Relaxed structures from a DFT study of Ir(acac)(CO)2 adsorbed on Ir(111) precovered with 1.2 acac per nm²

They can include metastable forms and reference structures, such as a clean host or a free molecule. Learned potentials proposed many of the starting structures, and made any amorphous part.

A slab (C17H21Ir151O8), relaxed in rev-vdW-DF2 with the first 100 atoms held:
197
Lattice="13.643 0 0 -6.8215 11.8152 0 0 0 30" pbc="T T F"
Ir 1.364 0.788 6
Ir 4.093 0.788 6
Ir 6.821 0.788 6
Ir 9.55 0.788 6
Ir 12.279 0.788 6
Ir 0 3.151 6
Ir 2.729 3.151 6
Ir 5.457 3.151 6
Ir 8.186 3.151 6
Ir 10.914 3.151 6
Ir -1.364 5.514 6
Ir 1.364 5.514 6
Ir 4.093 5.514 6
Ir 6.822 5.514 6
Ir 9.55 5.514 6
Ir -2.729 7.877 6
Ir 0 7.877 6
Ir 2.729 7.877 6
Ir 5.457 7.877 6
Ir 8.186 7.877 6
Ir -4.093 10.24 6
Ir -1.364 10.24 6
Ir 1.364 10.24 6
Ir 4.093 10.24 6
Ir 6.822 10.24 6
Ir 0 0 8.228
Ir 2.729 0 8.228
Ir 5.457 0 8.228
Ir 8.186 0 8.228
Ir 10.914 0 8.228
Ir -1.364 2.363 8.228
Ir 1.364 2.363 8.228
Ir 4.093 2.363 8.228
Ir 6.822 2.363 8.228
Ir 9.55 2.363 8.228
Ir -2.729 4.726 8.228
Ir 0 4.726 8.228
Ir 2.729 4.726 8.228
Ir 5.457 4.726 8.228
Ir 8.186 4.726 8.228
Ir -4.093 7.089 8.228
Ir -1.364 7.089 8.228
Ir 1.364 7.089 8.228
Ir 4.093 7.089 8.228
Ir 6.821 7.089 8.228
Ir -5.457 9.452 8.228
Ir -2.729 9.452 8.228
Ir 0 9.452 8.228
Ir 2.729 9.452 8.228
Ir 5.457 9.452 8.228
Ir 0 1.575 10.456
Ir 2.729 1.575 10.456
Ir 5.457 1.575 10.456
Ir 8.186 1.575 10.456
Ir 10.914 1.575 10.456
Ir -1.364 3.938 10.456
Ir 1.364 3.938 10.456
Ir 4.093 3.938 10.456
Ir 6.822 3.938 10.456
Ir 9.55 3.938 10.456
Ir -2.729 6.301 10.456
Ir 0 6.301 10.456
Ir 2.729 6.301 10.456
Ir 5.457 6.301 10.456
Ir 8.186 6.301 10.456
Ir -4.093 8.665 10.456
Ir -1.364 8.665 10.456
Ir 1.364 8.665 10.456
Ir 4.093 8.665 10.456
Ir 6.821 8.665 10.456
Ir -5.457 11.027 10.456
Ir -2.729 11.027 10.456
Ir 0 11.027 10.456
Ir 2.729 11.027 10.456
Ir 5.457 11.027 10.456
Ir 1.364 0.788 12.684
Ir 4.093 0.788 12.684
Ir 6.821 0.788 12.684
Ir 9.55 0.788 12.684
Ir 12.279 0.788 12.684
Ir 0 3.151 12.684
Ir 2.729 3.151 12.684
Ir 5.457 3.151 12.684
Ir 8.186 3.151 12.684
Ir 10.914 3.151 12.684
Ir -1.364 5.514 12.684
Ir 1.364 5.514 12.684
Ir 4.093 5.514 12.684
Ir 6.822 5.514 12.684
Ir 9.55 5.514 12.684
Ir -2.729 7.877 12.684
Ir 0 7.877 12.684
Ir 2.729 7.877 12.684
Ir 5.457 7.877 12.684
Ir 8.186 7.877 12.684
Ir -4.093 10.24 12.684
Ir -1.364 10.24 12.684
Ir 1.364 10.24 12.684
Ir 4.093 10.24 12.684
Ir 6.822 10.24 12.684
Ir 2.729 0.003 14.89
Ir 5.454 -0.001 14.906
Ir -1.357 2.382 14.902
Ir 1.37 2.37 14.889
Ir 4.104 2.358 14.882
Ir 6.809 2.355 14.9
Ir 9.553 2.368 14.89
Ir -2.72 4.745 14.889
Ir -0.005 4.745 14.89
Ir 2.732 4.731 14.892
Ir 5.459 4.737 14.923
Ir 8.188 4.731 14.897
Ir -4.067 7.079 14.942
Ir 1.338 7.08 14.934
Ir 4.099 7.092 14.915
Ir 6.812 7.089 14.918
Ir 2.738 9.444 14.908
Ir 5.457 9.442 14.905
Ir 8.176 9.446 14.895
Ir -2.729 9.451 14.92
Ir -0.001 9.465 14.947
Ir 1.361 11.809 14.9
Ir 4.118 11.809 14.912
Ir 6.809 11.807 14.906
Ir -1.362 7.111 14.951
Ir 0.009 1.611 17.062
Ir 2.721 1.598 17.062
Ir 8.224 1.602 17.061
Ir 10.921 1.601 17.061
Ir -1.364 3.914 17.053
Ir 1.396 3.934 17.069
Ir 4.102 3.906 17.073
Ir 6.828 3.917 17.081
Ir 9.524 3.937 17.072
Ir 2.733 6.277 17.065
Ir 5.472 6.277 17.139
Ir 8.17 6.294 17.076
Ir -4.138 8.678 17.066
Ir -1.366 8.738 17.142
Ir 1.402 8.676 17.072
Ir -2.768 11.05 17.121
Ir 2.76 11.046 17.062
Ir -5.437 11.059 17.055
Ir 0.088 11.06 17.106
Ir 5.477 11.075 17.143
Ir 5.453 1.552 17.216
Ir 4.08 8.654 17.163
Ir 6.822 8.701 17.178
Ir -2.794 6.328 17.328
Ir 0.057 6.322 17.326
C 6.112 9.287 19.135
O 5.938 10.656 19.079
O -0.008 11.615 19.064
C 5.627 0.499 19.151
O 5.24 6.305 19.234
C 4.692 8.641 19.204
O -1.483 9.039 19.242
C -2.376 11.304 19.165
Ir -1.368 5.132 19.325
C -2.909 6.495 19.269
C 0.145 6.524 19.266
H -3.234 11.749 19.695
C 4.694 7.3 19.791
H 4.038 9.317 19.777
C -1.988 10.024 19.828
H 9.286 1.707 19.912
H 1.821 2.051 19.95
H 6.462 2.242 20.114
H 8.045 9.438 20.067
O 10.852 3.945 20.203
O 0.069 3.952 20.19
O -3.472 6.995 20.187
O 0.681 7.049 20.186
C 7.093 8.916 20.236
C 5.647 1.524 20.273
H 4.697 2.075 20.317
H 7.296 7.837 20.262
C -0.115 2.715 20.524
C 12.288 2.076 20.637
C 11.043 2.714 20.552
C 1.153 1.973 20.826
H 12.293 1.015 20.882
C 9.784 1.965 20.867
H 0.961 0.915 21.046
H 2.961 7.191 20.99
C 4.051 7.07 21.118
H 5.816 1.014 21.241
H 6.684 9.235 21.215
C -2.215 9.879 21.301
H 9.98 1.037 21.416
H 9.094 2.61 21.429
H 4.261 6.058 21.484
H -3.3 9.757 21.466
H 1.666 2.448 21.677
H -1.698 8.994 21.689
H 4.378 7.826 21.848
H -1.903 10.788 21.836

A slab (C17H21Ir151O8), relaxed in rev-vdW-DF2 with the first 100 atoms held:
197
Lattice="13.643 0 0 -6.8215 11.8152 0 0 0 30" pbc="T T F"
Ir 1.364 0.788 6
Ir 4.093 0.788 6
Ir 6.821 0.788 6
Ir 9.55 0.788 6
Ir 12.279 0.788 6
Ir 0 3.151 6
Ir 2.729 3.151 6
Ir 5.457 3.151 6
Ir 8.186 3.151 6
Ir 10.914 3.151 6
Ir -1.364 5.514 6
Ir 1.364 5.514 6
Ir 4.093 5.514 6
Ir 6.822 5.514 6
Ir 9.55 5.514 6
Ir -2.729 7.877 6
Ir 0 7.877 6
Ir 2.729 7.877 6
Ir 5.457 7.877 6
Ir 8.186 7.877 6
Ir -4.093 10.24 6
Ir -1.364 10.24 6
Ir 1.364 10.24 6
Ir 4.093 10.24 6
Ir 6.822 10.24 6
Ir 0 0 8.228
Ir 2.729 0 8.228
Ir 5.457 0 8.228
Ir 8.186 0 8.228
Ir 10.914 0 8.228
Ir -1.364 2.363 8.228
Ir 1.364 2.363 8.228
Ir 4.093 2.363 8.228
Ir 6.822 2.363 8.228
Ir 9.55 2.363 8.228
Ir -2.729 4.726 8.228
Ir 0 4.726 8.228
Ir 2.729 4.726 8.228
Ir 5.457 4.726 8.228
Ir 8.186 4.726 8.228
Ir -4.093 7.089 8.228
Ir -1.364 7.089 8.228
Ir 1.364 7.089 8.228
Ir 4.093 7.089 8.228
Ir 6.821 7.089 8.228
Ir -5.457 9.452 8.228
Ir -2.729 9.452 8.228
Ir 0 9.452 8.228
Ir 2.729 9.452 8.228
Ir 5.457 9.452 8.228
Ir 0 1.575 10.456
Ir 2.729 1.575 10.456
Ir 5.457 1.575 10.456
Ir 8.186 1.575 10.456
Ir 10.914 1.575 10.456
Ir -1.364 3.938 10.456
Ir 1.364 3.938 10.456
Ir 4.093 3.938 10.456
Ir 6.822 3.938 10.456
Ir 9.55 3.938 10.456
Ir -2.729 6.301 10.456
Ir 0 6.301 10.456
Ir 2.729 6.301 10.456
Ir 5.457 6.301 10.456
Ir 8.186 6.301 10.456
Ir -4.093 8.665 10.456
Ir -1.364 8.665 10.456
Ir 1.364 8.665 10.456
Ir 4.093 8.665 10.456
Ir 6.821 8.665 10.456
Ir -5.457 11.027 10.456
Ir -2.729 11.027 10.456
Ir 0 11.027 10.456
Ir 2.729 11.027 10.456
Ir 5.457 11.027 10.456
Ir 1.364 0.788 12.684
Ir 4.093 0.788 12.684
Ir 6.821 0.788 12.684
Ir 9.55 0.788 12.684
Ir 12.279 0.788 12.684
Ir 0 3.151 12.684
Ir 2.729 3.151 12.684
Ir 5.457 3.151 12.684
Ir 8.186 3.151 12.684
Ir 10.914 3.151 12.684
Ir -1.364 5.514 12.684
Ir 1.364 5.514 12.684
Ir 4.093 5.514 12.684
Ir 6.822 5.514 12.684
Ir 9.55 5.514 12.684
Ir -2.729 7.877 12.684
Ir 0 7.877 12.684
Ir 2.729 7.877 12.684
Ir 5.457 7.877 12.684
Ir 8.186 7.877 12.684
Ir -4.093 10.24 12.684
Ir -1.364 10.24 12.684
Ir 1.364 10.24 12.684
Ir 4.093 10.24 12.684
Ir 6.822 10.24 12.684
Ir 2.735 0.023 14.901
Ir 5.459 0.017 14.891
Ir -1.358 2.377 14.903
Ir 1.388 2.361 14.923
Ir 4.104 2.376 14.908
Ir 6.814 2.378 14.91
Ir 9.549 2.367 14.895
Ir -2.722 4.736 14.889
Ir 0.003 4.732 14.892
Ir 2.738 4.727 14.912
Ir 5.456 4.722 14.911
Ir 8.177 4.722 14.918
Ir -4.065 7.071 14.925
Ir -1.36 7.076 14.909
Ir 1.342 7.066 14.937
Ir 4.085 7.101 14.905
Ir 6.82 7.086 14.884
Ir -2.727 9.449 14.892
Ir 0.005 9.448 14.895
Ir 2.736 9.448 14.925
Ir 8.185 9.449 14.888
Ir 5.445 9.451 14.915
Ir 1.375 11.811 14.911
Ir 4.096 11.804 14.926
Ir 6.811 11.81 14.908
Ir 2.708 1.54 17.128
Ir -0.011 1.597 17.064
Ir 8.178 1.577 17.068
Ir 10.918 1.608 17.072
Ir -1.37 3.908 17.058
Ir 1.386 3.935 17.067
Ir 6.845 3.94 17.142
Ir 9.539 3.925 17.066
Ir 2.747 6.303 17.077
Ir 5.461 6.33 17.061
Ir 8.168 6.317 17.066
Ir 6.85 8.65 17.064
Ir -4.107 8.694 17.065
Ir -1.354 8.705 17.07
Ir 1.338 8.674 17.067
Ir -5.457 11.011 17.061
Ir -2.728 10.994 17.059
Ir -0.011 11.032 17.069
Ir 2.71 11.056 17.132
Ir 5.475 11.066 17.124
Ir 5.446 1.559 17.173
Ir 4.098 3.967 17.162
Ir 4.092 8.666 17.197
Ir -2.785 6.341 17.303
Ir 0.055 6.313 17.346
O 3.314 1.335 19.058
C 4.58 1.879 19.124
C 4.409 3.43 19.204
O 6.702 4.135 19.244
C -2.836 6.647 19.229
Ir -1.435 5.143 19.324
C 0.161 6.432 19.289
C 4.053 8.937 19.341
O 5.627 10.765 19.271
O 2.62 10.885 19.251
C 5.387 9.553 19.576
H 8.968 1.924 19.85
H 3.493 3.644 19.778
C 5.559 4.113 19.785
H 3.988 7.963 19.844
C 3 9.852 19.851
H 5.418 0.136 20.075
O 10.651 4.092 20.141
O -3.307 7.25 20.136
C 5.383 1.223 20.237
H 1.457 1.778 20.241
O 0.747 6.889 20.219
H 6.344 7.725 20.223
H 7.412 9.172 20.206
H 6.412 1.606 20.271
O -0.132 3.872 20.271
C 6.396 8.807 20.405
C 10.725 2.872 20.563
C -0.439 2.679 20.665
C 9.393 2.237 20.825
C 11.908 2.153 20.755
H 11.816 1.115 21.07
C 0.738 1.848 21.074
C 5.423 4.786 21.117
H 4.613 5.532 21.057
H 1.811 8.656 21.123
H 4.887 1.414 21.209
C 2.415 9.576 21.197
H 8.704 2.976 21.256
H 0.438 0.837 21.375
H 6.362 5.271 21.411
H 9.474 1.353 21.469
H 6.16 8.986 21.471
H 1.773 10.406 21.517
H 1.26 2.342 21.91
H 5.118 4.053 21.881
H 3.205 9.386 21.94

A slab (C17H21Ir151O8), relaxed in rev-vdW-DF2 with the first 100 atoms held:
197
Lattice="13.643 0 0 -6.8215 11.8152 0 0 0 30" pbc="T T F"
Ir 1.364 0.788 6
Ir 4.093 0.788 6
Ir 6.821 0.788 6
Ir 9.55 0.788 6
Ir 12.279 0.788 6
Ir 0 3.151 6
Ir 2.729 3.151 6
Ir 5.457 3.151 6
Ir 8.186 3.151 6
Ir 10.914 3.151 6
Ir -1.364 5.514 6
Ir 1.364 5.514 6
Ir 4.093 5.514 6
Ir 6.822 5.514 6
Ir 9.55 5.514 6
Ir -2.729 7.877 6
Ir 0 7.877 6
Ir 2.729 7.877 6
Ir 5.457 7.877 6
Ir 8.186 7.877 6
Ir -4.093 10.24 6
Ir -1.364 10.24 6
Ir 1.364 10.24 6
Ir 4.093 10.24 6
Ir 6.822 10.24 6
Ir 0 0 8.228
Ir 2.729 0 8.228
Ir 5.457 0 8.228
Ir 8.186 0 8.228
Ir 10.914 0 8.228
Ir -1.364 2.363 8.228
Ir 1.364 2.363 8.228
Ir 4.093 2.363 8.228
Ir 6.822 2.363 8.228
Ir 9.55 2.363 8.228
Ir -2.729 4.726 8.228
Ir 0 4.726 8.228
Ir 2.729 4.726 8.228
Ir 5.457 4.726 8.228
Ir 8.186 4.726 8.228
Ir -4.093 7.089 8.228
Ir -1.364 7.089 8.228
Ir 1.364 7.089 8.228
Ir 4.093 7.089 8.228
Ir 6.821 7.089 8.228
Ir -5.457 9.452 8.228
Ir -2.729 9.452 8.228
Ir 0 9.452 8.228
Ir 2.729 9.452 8.228
Ir 5.457 9.452 8.228
Ir 0 1.575 10.456
Ir 2.729 1.575 10.456
Ir 5.457 1.575 10.456
Ir 8.186 1.575 10.456
Ir 10.914 1.575 10.456
Ir -1.364 3.938 10.456
Ir 1.364 3.938 10.456
Ir 4.093 3.938 10.456
Ir 6.822 3.938 10.456
Ir 9.55 3.938 10.456
Ir -2.729 6.301 10.456
Ir 0 6.301 10.456
Ir 2.729 6.301 10.456
Ir 5.457 6.301 10.456
Ir 8.186 6.301 10.456
Ir -4.093 8.665 10.456
Ir -1.364 8.665 10.456
Ir 1.364 8.665 10.456
Ir 4.093 8.665 10.456
Ir 6.821 8.665 10.456
Ir -5.457 11.027 10.456
Ir -2.729 11.027 10.456
Ir 0 11.027 10.456
Ir 2.729 11.027 10.456
Ir 5.457 11.027 10.456
Ir 1.364 0.788 12.684
Ir 4.093 0.788 12.684
Ir 6.821 0.788 12.684
Ir 9.55 0.788 12.684
Ir 12.279 0.788 12.684
Ir 0 3.151 12.684
Ir 2.729 3.151 12.684
Ir 5.457 3.151 12.684
Ir 8.186 3.151 12.684
Ir 10.914 3.151 12.684
Ir -1.364 5.514 12.684
Ir 1.364 5.514 12.684
Ir 4.093 5.514 12.684
Ir 6.822 5.514 12.684
Ir 9.55 5.514 12.684
Ir -2.729 7.877 12.684
Ir 0 7.877 12.684
Ir 2.729 7.877 12.684
Ir 5.457 7.877 12.684
Ir 8.186 7.877 12.684
Ir -4.093 10.24 12.684
Ir -1.364 10.24 12.684
Ir 1.364 10.24 12.684
Ir 4.093 10.24 12.684
Ir 6.822 10.24 12.684
Ir 0.007 0 14.903
Ir 2.733 -0.001 14.903
Ir 10.917 0.008 14.902
Ir -1.352 2.358 14.926
Ir 1.361 2.373 14.915
Ir 4.085 2.376 14.881
Ir 6.824 2.368 14.893
Ir 9.557 2.371 14.9
Ir -2.727 4.724 14.902
Ir 0.006 4.727 14.892
Ir 2.717 4.739 14.939
Ir 5.453 4.744 14.917
Ir 8.217 4.703 14.931
Ir -4.097 7.102 14.902
Ir -1.365 7.108 14.889
Ir 1.384 7.083 14.902
Ir 4.103 7.085 14.912
Ir 6.814 7.09 14.913
Ir 2.737 9.445 14.895
Ir 5.465 9.443 14.912
Ir 8.189 9.437 14.94
Ir -2.727 9.465 14.899
Ir -0.007 9.468 14.906
Ir -1.365 11.813 14.909
Ir 1.353 11.809 14.926
Ir -1.359 3.968 17.045
Ir -2.734 6.306 17.04
Ir 10.897 1.532 17.09
Ir 2.766 1.585 17.061
Ir 5.449 1.615 17.068
Ir 8.164 1.583 17.071
Ir 4.083 3.922 17.075
Ir 6.795 3.918 17.084
Ir -0.014 6.335 17.051
Ir 2.679 6.304 17.13
Ir 8.18 6.285 17.052
Ir -4.106 8.635 17.119
Ir 1.329 8.673 17.053
Ir 6.808 8.69 17.127
Ir -5.45 11.042 17.054
Ir 0.017 11.035 17.135
Ir 2.74 11.018 17.068
Ir 5.425 11.026 17.07
Ir 0.026 1.515 17.179
Ir 1.291 3.934 17.236
Ir 5.473 6.291 17.168
Ir -1.39 8.656 17.178
Ir 4.053 8.653 17.18
Ir -2.732 11.06 17.161
Ir 9.524 3.961 17.416
O -1.025 3.922 19.102
O 2.811 6.895 19.071
C 3.897 7.742 19.135
O -3.545 8.444 19.055
C -2.271 8.967 19.126
C 0.521 2.043 19.242
C 0.364 3.538 19.179
C 5.178 6.847 19.208
O 6.902 8.512 19.221
C -2.42 10.521 19.199
O -0.122 11.193 19.231
C 9.58 4.381 19.286
H 1.584 1.781 19.372
Ir 10.907 2.724 19.485
H 4.928 5.948 19.793
C 6.319 7.55 19.796
H -3.327 10.741 19.784
C -1.253 11.174 19.79
H -5.777 11.315 19.887
C -0.287 1.185 20.076
C 9.488 1.769 20.116
H 0.946 5.406 20.112
H -1.462 7.204 20.062
H 2.773 9.327 20.069
O 9.241 5.05 20.206
C -1.474 8.291 20.23
C 3.706 8.771 20.239
C 1.025 4.326 20.294
H -0.436 8.653 20.263
H 4.536 9.49 20.269
H 2.094 4.072 20.358
O 12.168 1.429 20.481
O 8.649 1.172 20.65
C -6.495 11.737 20.608
H 6.374 10.992 20.831
H 4.811 0.9 21.02
C 5.453 0.008 21.133
H 7.255 6.165 21.087
C 6.812 7.173 21.154
H 3.632 8.255 21.216
H -1.96 8.483 21.206
H 0.536 4.085 21.257
H 0.866 0.16 21.542
H 6.433 0.319 21.507
H 7.585 7.872 21.495
H -1.871 11.153 21.846
H 5.978 7.12 21.87

A slab (C17H21Ir151O8), relaxed in rev-vdW-DF2 with the first 100 atoms held:
197
Lattice="13.643 0 0 -6.8215 11.8152 0 0 0 30" pbc="T T F"
Ir 1.364 0.788 6
Ir 4.093 0.788 6
Ir 6.821 0.788 6
Ir 9.55 0.788 6
Ir 12.279 0.788 6
Ir 0 3.151 6
Ir 2.729 3.151 6
Ir 5.457 3.151 6
Ir 8.186 3.151 6
Ir 10.914 3.151 6
Ir -1.364 5.514 6
Ir 1.364 5.514 6
Ir 4.093 5.514 6
Ir 6.822 5.514 6
Ir 9.55 5.514 6
Ir -2.729 7.877 6
Ir 0 7.877 6
Ir 2.729 7.877 6
Ir 5.457 7.877 6
Ir 8.186 7.877 6
Ir -4.093 10.24 6
Ir -1.364 10.24 6
Ir 1.364 10.24 6
Ir 4.093 10.24 6
Ir 6.822 10.24 6
Ir 0 0 8.228
Ir 2.729 0 8.228
Ir 5.457 0 8.228
Ir 8.186 0 8.228
Ir 10.914 0 8.228
Ir -1.364 2.363 8.228
Ir 1.364 2.363 8.228
Ir 4.093 2.363 8.228
Ir 6.822 2.363 8.228
Ir 9.55 2.363 8.228
Ir -2.729 4.726 8.228
Ir 0 4.726 8.228
Ir 2.729 4.726 8.228
Ir 5.457 4.726 8.228
Ir 8.186 4.726 8.228
Ir -4.093 7.089 8.228
Ir -1.364 7.089 8.228
Ir 1.364 7.089 8.228
Ir 4.093 7.089 8.228
Ir 6.821 7.089 8.228
Ir -5.457 9.452 8.228
Ir -2.729 9.452 8.228
Ir 0 9.452 8.228
Ir 2.729 9.452 8.228
Ir 5.457 9.452 8.228
Ir 0 1.575 10.456
Ir 2.729 1.575 10.456
Ir 5.457 1.575 10.456
Ir 8.186 1.575 10.456
Ir 10.914 1.575 10.456
Ir -1.364 3.938 10.456
Ir 1.364 3.938 10.456
Ir 4.093 3.938 10.456
Ir 6.822 3.938 10.456
Ir 9.55 3.938 10.456
Ir -2.729 6.301 10.456
Ir 0 6.301 10.456
Ir 2.729 6.301 10.456
Ir 5.457 6.301 10.456
Ir 8.186 6.301 10.456
Ir -4.093 8.665 10.456
Ir -1.364 8.665 10.456
Ir 1.364 8.665 10.456
Ir 4.093 8.665 10.456
Ir 6.821 8.665 10.456
Ir -5.457 11.027 10.456
Ir -2.729 11.027 10.456
Ir 0 11.027 10.456
Ir 2.729 11.027 10.456
Ir 5.457 11.027 10.456
Ir 1.364 0.788 12.684
Ir 4.093 0.788 12.684
Ir 6.821 0.788 12.684
Ir 9.55 0.788 12.684
Ir 12.279 0.788 12.684
Ir 0 3.151 12.684
Ir 2.729 3.151 12.684
Ir 5.457 3.151 12.684
Ir 8.186 3.151 12.684
Ir 10.914 3.151 12.684
Ir -1.364 5.514 12.684
Ir 1.364 5.514 12.684
Ir 4.093 5.514 12.684
Ir 6.822 5.514 12.684
Ir 9.55 5.514 12.684
Ir -2.729 7.877 12.684
Ir 0 7.877 12.684
Ir 2.729 7.877 12.684
Ir 5.457 7.877 12.684
Ir 8.186 7.877 12.684
Ir -4.093 10.24 12.684
Ir -1.364 10.24 12.684
Ir 1.364 10.24 12.684
Ir 4.093 10.24 12.684
Ir 6.822 10.24 12.684
Ir 0.007 0.004 14.874
Ir 10.917 0.018 14.913
Ir -1.359 2.376 14.92
Ir 1.378 2.359 14.898
Ir 4.094 2.352 14.908
Ir 6.809 2.358 14.895
Ir 9.56 2.367 14.922
Ir -2.717 4.717 14.92
Ir 0.005 4.717 14.907
Ir 2.753 4.711 14.92
Ir 8.192 4.723 14.913
Ir -4.09 7.093 14.885
Ir -1.35 7.088 14.875
Ir 1.376 7.096 14.918
Ir 4.106 7.085 14.879
Ir 6.814 7.091 14.897
Ir 0.022 9.442 14.925
Ir 2.728 9.446 14.907
Ir 5.463 9.444 14.878
Ir 8.156 9.431 14.947
Ir -2.726 9.465 14.924
Ir -4.083 11.81 14.912
Ir -1.378 11.814 14.915
Ir 1.362 11.809 14.876
Ir 5.444 4.745 14.956
Ir 6.856 3.92 17.049
Ir 4.089 8.68 17.004
Ir 5.476 11.056 17.046
Ir 0.029 1.559 17.062
Ir 8.169 1.553 17.069
Ir 10.894 1.558 17.126
Ir 1.367 3.935 17.067
Ir 4.093 3.945 17.14
Ir 9.534 3.937 17.116
Ir -2.71 6.349 17.061
Ir -0.002 6.304 17.074
Ir 2.713 6.277 17.052
Ir 8.232 6.314 17.056
Ir -4.077 8.638 17.078
Ir -1.348 8.636 17.078
Ir -5.479 11.046 17.066
Ir -2.699 10.999 17.126
Ir 0.018 11.041 17.072
Ir 2.729 11.028 17.059
Ir 2.704 1.545 17.172
Ir 5.474 1.58 17.192
Ir -1.347 3.955 17.191
Ir 5.494 6.251 17.301
Ir 1.412 8.674 17.257
Ir 6.849 8.733 17.381
C 4.726 2.167 19.136
O 4.497 3.521 19.067
C 3.317 1.482 19.208
O 9.619 4.163 19.239
C 5.867 6.153 19.224
O -2.886 10.985 19.226
O 11.158 1.651 19.264
Ir 4.971 7.989 19.293
C 6.799 8.942 19.323
C -1.63 3.908 19.358
C 1.786 8.869 19.522
C 12.086 2.454 19.599
C 3.39 0.149 19.806
H 2.671 2.143 19.808
H -0.797 4.424 19.847
C 10.717 4.492 19.755
H 0.761 9.171 19.769
H 0.024 6.886 19.946
C 2.084 7.516 19.943
C 2.763 9.893 19.93
O 3.258 7.029 20.037
H 1.282 11.461 19.986
H 6.648 2.392 20.087
O 6.337 5.561 20.136
O 4.013 9.694 20.086
H -0.252 0.863 20.203
H 9.787 0.176 20.333
H 5.912 0.776 20.319
C 5.705 1.854 20.259
H 0.475 2.513 20.334
H 1.231 5.585 20.278
O 7.364 9.375 20.277
C -0.441 1.917 20.45
C 0.974 6.64 20.445
H -2.558 6.448 20.466
C 2.231 11.189 20.468
C -2.959 5.498 20.866
H -5.06 11.613 21.108
H 5.281 2.201 21.22
H 9.65 5.671 21.188
C -3.964 11.72 21.182
H -0.759 1.977 21.508
H 0.864 6.812 21.531
H -3.568 10.781 21.588
H 2.049 11.053 21.551
H -2.322 5.197 21.711
H 3.072 0.751 21.849
